Relaxed structures: Pm-3m CsCl(110) on I-42d CuGaS2(101)

4 cells of CsCl(110) on 3 of CuGaS2(101), with [1-1-2] along [1-3-1]; the film is strained by +1.3% and −2.8% in the plane and +0.4% along its normal. The learned potential PET-MAD placed the film on the substrate, for up to three pairs of terminations. DFT then relaxed up to 6 Å on each side of the interface, with the rest of the substrate held and the rest of the film rigid, and the same atoms of each slab alone.

The interface (28 Cl, 28 Cs, 30 Cu, 30 Ga and 60 S atoms), relaxed in r2SCAN+rVV10:
176
Lattice="7.9583 5.8653 0 -7.9583 5.8653 0 0 0 57.6" pbc="T T F"
S -1.647 1.563 7.245
S -4.299 7.428 7.245
S 1.006 7.428 7.245
Cu -0.073 0.267 7.799
Cu -2.726 6.132 7.799
Cu 2.58 6.132 7.799
Cu -0.305 2.854 8.451
Cu -2.958 8.719 8.451
Cu 2.348 8.719 8.451
S -6.537 4.95 8.751
S -1.231 4.95 8.751
S 4.074 4.95 8.751
Ga -5.22 6.821 9.202
Ga 0.085 6.821 9.202
Ga 5.391 6.821 9.202
S 1.361 2.685 9.908
S -1.292 8.55 9.908
S 4.013 8.55 9.908
Ga -2.66 4.486 10.497
Ga 2.645 4.486 10.497
Ga -0.008 10.351 10.497
S -3.987 6.245 11.082
S 1.318 6.245 11.082
S 6.624 6.245 11.082
Cu 0.001 2.138 11.659
Cu -2.652 8.004 11.659
Cu 2.654 8.004 11.659
S -1.324 3.899 12.258
S 3.982 3.899 12.258
S 1.329 9.764 12.258
Cu -5.306 5.665 12.85
Cu 0 5.665 12.85
Cu 5.306 5.665 12.85
S 1.326 1.565 13.439
S -1.326 7.43 13.439
S 3.979 7.43 13.439
Ga -2.653 3.332 14.033
Ga 2.653 3.332 14.033
Ga 0 9.197 14.033
S -3.982 5.098 14.624
S 1.324 5.098 14.624
S 6.629 5.098 14.624
Ga 0 0.999 15.216
Ga -2.653 6.865 15.216
Ga 2.653 6.865 15.216
S -1.326 2.767 15.809
S -3.979 8.632 15.809
S 1.326 8.632 15.809
Cu -5.306 4.532 16.399
Cu 0 4.532 16.399
Cu 5.306 4.532 16.399
S -6.629 6.298 16.99
S -1.324 6.298 16.99
S 3.982 6.298 16.99
Cu -2.653 2.199 17.581
Cu 2.653 2.199 17.581
Cu 0 8.065 17.581
S -3.979 3.964 18.171
S 1.326 3.964 18.171
S -1.326 9.83 18.171
Ga -2.653 5.732 18.764
Ga 2.653 5.732 18.764
Ga 0 11.597 18.764
S -1.329 1.633 19.356
S -3.982 7.498 19.356
S 1.324 7.498 19.356
Ga 0 3.399 19.947
Ga -2.653 9.264 19.947
Ga 2.653 9.264 19.947
S -6.632 5.166 20.541
S -1.326 5.166 20.541
S 3.979 5.166 20.541
Cu -5.306 6.931 21.13
Cu 0 6.932 21.13
Cu 5.306 6.931 21.13
S 1.329 2.832 21.722
S -1.324 8.698 21.722
S 3.982 8.698 21.722
Cu -2.653 4.599 22.313
Cu 2.653 4.599 22.313
Cu 0 10.464 22.313
S -3.979 6.364 22.903
S 1.326 6.364 22.903
S 6.632 6.364 22.903
Ga 0 2.266 23.496
Ga -2.653 8.131 23.496
Ga 2.653 8.131 23.496
S -1.329 4.032 24.088
S 3.977 4.032 24.088
S 1.324 9.898 24.088
Ga -5.293 5.786 24.674
Ga 0.002 5.805 24.674
Ga 5.313 5.798 24.682
S 1.333 1.683 25.272
S 3.968 7.549 25.285
S -1.32 7.564 25.275
Cu -2.648 3.447 25.875
Cu 2.642 3.47 25.875
Cu 0.017 9.322 25.881
S -3.981 5.223 26.445
S 6.65 5.237 26.442
S 1.326 5.252 26.444
Cu 0.104 1.068 27.122
Cu -2.565 6.907 27.082
Cu 2.684 6.995 27.128
S -3.893 8.72 27.545
S -1.226 2.883 27.568
S 1.325 8.757 27.659
Ga -5.307 4.677 28.242
Ga 5.342 4.681 28.236
Ga -0.028 4.788 28.243
Ga 2.294 2.456 28.818
Ga -2.983 2.429 28.859
S 3.942 6.348 28.935
S -6.657 6.356 28.995
S -1.362 6.44 28.956
Ga -0.077 8.263 29.424
S -3.896 4.11 29.9
S 1.323 4.088 29.899
S -1.399 9.974 29.985
Cl 1.093 7.861 31.308
Cs -0.92 4.983 32.527
Cs 3.309 5.01 32.606
Cs -4.788 5.339 32.927
Cl -2.938 2.193 32.969
Cs 7.147 5.362 33.016
Cl -2.677 8.031 33.038
Cl 1.2 2.231 33.052
Cl 1.188 5.265 35.608
Cs -0.803 2.318 35.795
Cl -6.763 5.072 35.772
Cl -2.806 5.154 35.8
Cl 5.165 5.174 35.822
Cs -4.78 8.149 35.802
Cs -0.848 8.054 35.833
Cs 3.22 8.067 35.842
Cl -2.795 2.239 38.696
Cl 1.184 2.239 38.696
Cs -4.784 5.172 38.696
Cs -0.805 5.172 38.696
Cs 3.174 5.172 38.696
Cl -2.795 8.104 38.696
Cl 1.184 8.104 38.696
Cs -0.805 11.037 38.696
Cs -0.805 2.239 41.603
Cl -6.774 5.172 41.603
Cl -2.795 5.172 41.603
Cl 1.184 5.172 41.603
Cl 5.163 5.172 41.603
Cs -4.784 8.104 41.603
Cs -0.805 8.104 41.603
Cs 3.174 8.104 41.603
Cl -2.795 2.239 44.509
Cl 1.184 2.239 44.509
Cs -4.784 5.172 44.509
Cs -0.805 5.172 44.509
Cs 3.174 5.172 44.509
Cl -2.795 8.104 44.509
Cl 1.184 8.104 44.509
Cs -0.805 11.037 44.509
Cs -0.798 2.245 47.429
Cs -4.777 8.111 47.429
Cs -0.798 8.111 47.429
Cs 3.182 8.111 47.429
Cl -6.778 5.172 47.453
Cl -2.799 5.172 47.453
Cl 1.181 5.172 47.453
Cl 5.16 5.172 47.453
Cl -2.795 2.235 50.304
Cl 1.184 2.235 50.304
Cs -4.781 5.171 50.326
Cs -0.802 5.171 50.326
Cs 3.177 5.171 50.326
Cl -2.795 8.1 50.304
Cl 1.184 8.1 50.304
Cs -0.802 11.036 50.326

The strained slab of Pm-3m CsCl(110) alone (28 Cl and 28 Cs atoms), relaxed in r2SCAN+rVV10:
56
Lattice="7.9583 5.8653 0 -7.9583 5.8653 0 0 0 30.72" pbc="T T F"
Cs -4.786 5.167 6.64
Cs -0.81 5.166 6.638
Cs 3.166 5.163 6.633
Cs -0.808 11.034 6.632
Cl -2.806 2.221 6.652
Cl 1.171 2.229 6.666
Cl -2.807 8.097 6.653
Cl 1.17 8.092 6.655
Cs -0.811 2.224 9.53
Cl -6.779 5.164 9.506
Cl -2.797 5.163 9.51
Cl 1.176 5.168 9.507
Cl 5.154 5.164 9.512
Cs -4.789 8.102 9.532
Cs -0.812 8.096 9.526
Cs 3.169 8.099 9.527
Cl -2.803 2.237 12.458
Cl 1.176 2.237 12.458
Cs -4.793 5.17 12.458
Cs -0.814 5.17 12.458
Cs 3.165 5.17 12.458
Cl -2.803 8.103 12.458
Cl 1.176 8.103 12.458
Cs -0.814 11.035 12.458
Cs -0.814 2.237 15.365
Cl -6.783 5.17 15.365
Cl -2.803 5.17 15.365
Cl 1.176 5.17 15.365
Cl 5.155 5.17 15.365
Cs -4.793 8.103 15.365
Cs -0.814 8.103 15.365
Cs 3.165 8.103 15.365
Cl -2.803 2.237 18.271
Cl 1.176 2.237 18.271
Cs -4.793 5.17 18.271
Cs -0.814 5.17 18.271
Cs 3.165 5.17 18.271
Cl -2.803 8.103 18.271
Cl 1.176 8.103 18.271
Cs -0.814 11.035 18.271
Cs -0.806 2.244 21.191
Cl -6.786 5.17 21.216
Cl -2.807 5.17 21.216
Cl 1.172 5.17 21.216
Cl 5.151 5.17 21.216
Cs -4.785 8.109 21.191
Cs -0.806 8.109 21.191
Cs 3.173 8.109 21.191
Cl -2.804 2.233 24.066
Cl 1.175 2.233 24.066
Cs -4.79 5.169 24.088
Cs -0.811 5.169 24.088
Cs 3.168 5.169 24.088
Cl -2.804 8.098 24.066
Cl 1.175 8.098 24.066
Cs -0.811 11.034 24.088

The interface (28 Cl, 28 Cs, 30 Cu, 30 Ga and 60 S atoms), relaxed in r2SCAN+rVV10:
176
Lattice="7.9583 5.8653 0 -7.9583 5.8653 0 0 0 56" pbc="T T F"
S -6.631 5.031 6.654
S -1.326 5.031 6.654
S 3.98 5.031 6.654
S 1.266 2.735 7.642
S -1.387 8.601 7.642
S 3.919 8.601 7.642
Ga -5.686 6.636 7.78
Ga -0.381 6.636 7.78
Ga 4.925 6.636 7.78
Ga -2.661 4.394 8.334
Ga 2.645 4.394 8.334
Ga -0.008 10.259 8.334
S -3.904 6.236 9.063
S 1.401 6.236 9.063
S 6.707 6.236 9.063
Cu 0.099 2.175 9.523
Cu -2.554 8.04 9.523
Cu 2.752 8.04 9.523
S -1.339 3.873 10.164
S 3.967 3.873 10.164
S 1.314 9.738 10.164
Cu -5.339 5.646 10.745
Cu -0.033 5.646 10.745
Cu 5.272 5.646 10.745
S 1.327 1.569 11.357
S -1.326 7.435 11.357
S 3.98 7.435 11.357
Ga -2.653 3.332 11.946
Ga 2.653 3.332 11.946
Ga 0 9.197 11.946
S -3.982 5.098 12.538
S 1.324 5.098 12.538
S 6.629 5.098 12.538
Ga 0 0.999 13.129
Ga -2.653 6.865 13.129
Ga 2.653 6.865 13.129
S -1.326 2.767 13.723
S -3.979 8.632 13.723
S 1.326 8.632 13.723
Cu -5.306 4.532 14.312
Cu 0 4.532 14.312
Cu 5.306 4.532 14.312
S -6.629 6.298 14.904
S -1.324 6.298 14.904
S 3.982 6.298 14.904
Cu -2.653 2.199 15.495
Cu 2.653 2.199 15.495
Cu 0 8.065 15.495
S -3.979 3.964 16.085
S 1.326 3.964 16.085
S -1.326 9.83 16.085
Ga -2.653 5.732 16.678
Ga 2.653 5.732 16.678
Ga 0 11.597 16.678
S -1.329 1.633 17.27
S -3.982 7.498 17.27
S 1.324 7.498 17.27
Ga 0 3.399 17.861
Ga -2.653 9.264 17.861
Ga 2.653 9.264 17.861
S -6.632 5.166 18.455
S -1.326 5.166 18.455
S 3.979 5.166 18.455
Cu -5.306 6.931 19.044
Cu 0 6.932 19.044
Cu 5.306 6.931 19.044
S 1.329 2.832 19.636
S -1.324 8.698 19.636
S 3.982 8.698 19.636
Cu -2.653 4.599 20.227
Cu 2.653 4.599 20.227
Cu 0 10.464 20.227
S -3.979 6.364 20.817
S 1.326 6.364 20.817
S 6.632 6.364 20.817
Ga 0 2.266 21.41
Ga -2.653 8.131 21.41
Ga 2.653 8.131 21.41
S -1.329 4.032 22.002
S 3.977 4.032 22.002
S 1.324 9.898 22.002
Ga -5.306 5.798 22.593
Ga 0 5.798 22.593
Ga 5.306 5.799 22.593
S 1.326 1.701 23.187
S -1.326 7.566 23.187
S 3.979 7.566 23.187
Cu -2.653 3.466 23.776
Cu 2.653 3.466 23.776
Cu 0 9.331 23.776
S -3.965 5.237 24.363
S 1.349 5.237 24.359
S 6.636 5.226 24.375
Cu -0.001 1.126 24.955
Cu -2.628 6.991 24.991
Cu 2.643 7.016 24.967
S -1.294 2.925 25.508
S -3.97 8.765 25.527
S 1.303 8.779 25.554
Ga -5.303 4.645 26.122
Ga 0.047 4.65 26.147
Ga 5.316 4.637 26.157
S -6.596 6.44 26.693
S -1.215 6.47 26.712
S 4.035 6.452 26.682
Ga -2.568 2.345 27.306
Ga 2.724 2.317 27.344
Ga 0.091 8.243 27.429
S -3.965 4.078 27.892
S 1.382 4.111 27.953
Cu -2.942 6.047 27.951
S -1.358 9.978 28.018
Cu -0.309 0.235 28.06
Cu 2.381 6.126 28.081
S -1.498 1.748 29.149
S -4.11 7.505 29.129
S 1.234 7.626 29.241
Cu 0.09 3.21 29.487
Cu -2.837 9.293 29.503
Cu 2.942 8.962 29.6
Cs -1.536 6.553 31.454
Cl -3.86 3.479 31.572
Cl 0.407 3.57 31.767
Cl 4.517 3.733 31.751
Cs -5.723 6.374 31.83
Cs 2.375 6.397 32.044
Cs 6.361 6.445 32.13
Cl 0.308 9.454 32.16
Cs -1.656 3.611 34.727
Cl -3.612 6.472 34.654
Cs 2.38 3.519 34.779
Cl 0.34 6.416 34.799
Cs -1.633 9.35 34.828
Cs 2.336 9.424 34.804
Cl 0.388 0.693 34.878
Cl 4.336 6.499 34.867
Cl -3.618 3.549 37.695
Cl 0.361 3.55 37.695
Cl 4.34 3.549 37.695
Cs -5.608 6.482 37.695
Cs -1.629 6.482 37.695
Cs 2.351 6.482 37.695
Cs 6.33 6.482 37.695
Cl 0.361 9.415 37.695
Cl 0.361 0.617 40.601
Cs -1.629 3.55 40.601
Cs 2.35 3.55 40.601
Cl -3.618 6.482 40.601
Cl 0.361 6.482 40.601
Cl 4.34 6.482 40.601
Cs -1.629 9.415 40.601
Cs 2.35 9.415 40.601
Cl -3.618 3.549 43.508
Cl 0.361 3.55 43.508
Cl 4.34 3.549 43.508
Cs -5.608 6.482 43.508
Cs -1.629 6.482 43.508
Cs 2.351 6.482 43.508
Cs 6.33 6.482 43.508
Cl 0.361 9.415 43.508
Cs -1.621 3.556 46.428
Cs 2.358 3.556 46.428
Cs -1.621 9.421 46.428
Cs 2.358 9.421 46.428
Cl 0.357 0.617 46.452
Cl -3.622 6.482 46.452
Cl 0.357 6.482 46.452
Cl 4.336 6.482 46.452
Cl -3.619 3.545 49.303
Cl 0.361 3.545 49.303
Cl 4.34 3.545 49.303
Cs -5.605 6.481 49.325
Cs -1.626 6.481 49.325
Cs 2.353 6.481 49.325
Cs 6.333 6.481 49.325
Cl 0.361 9.41 49.303
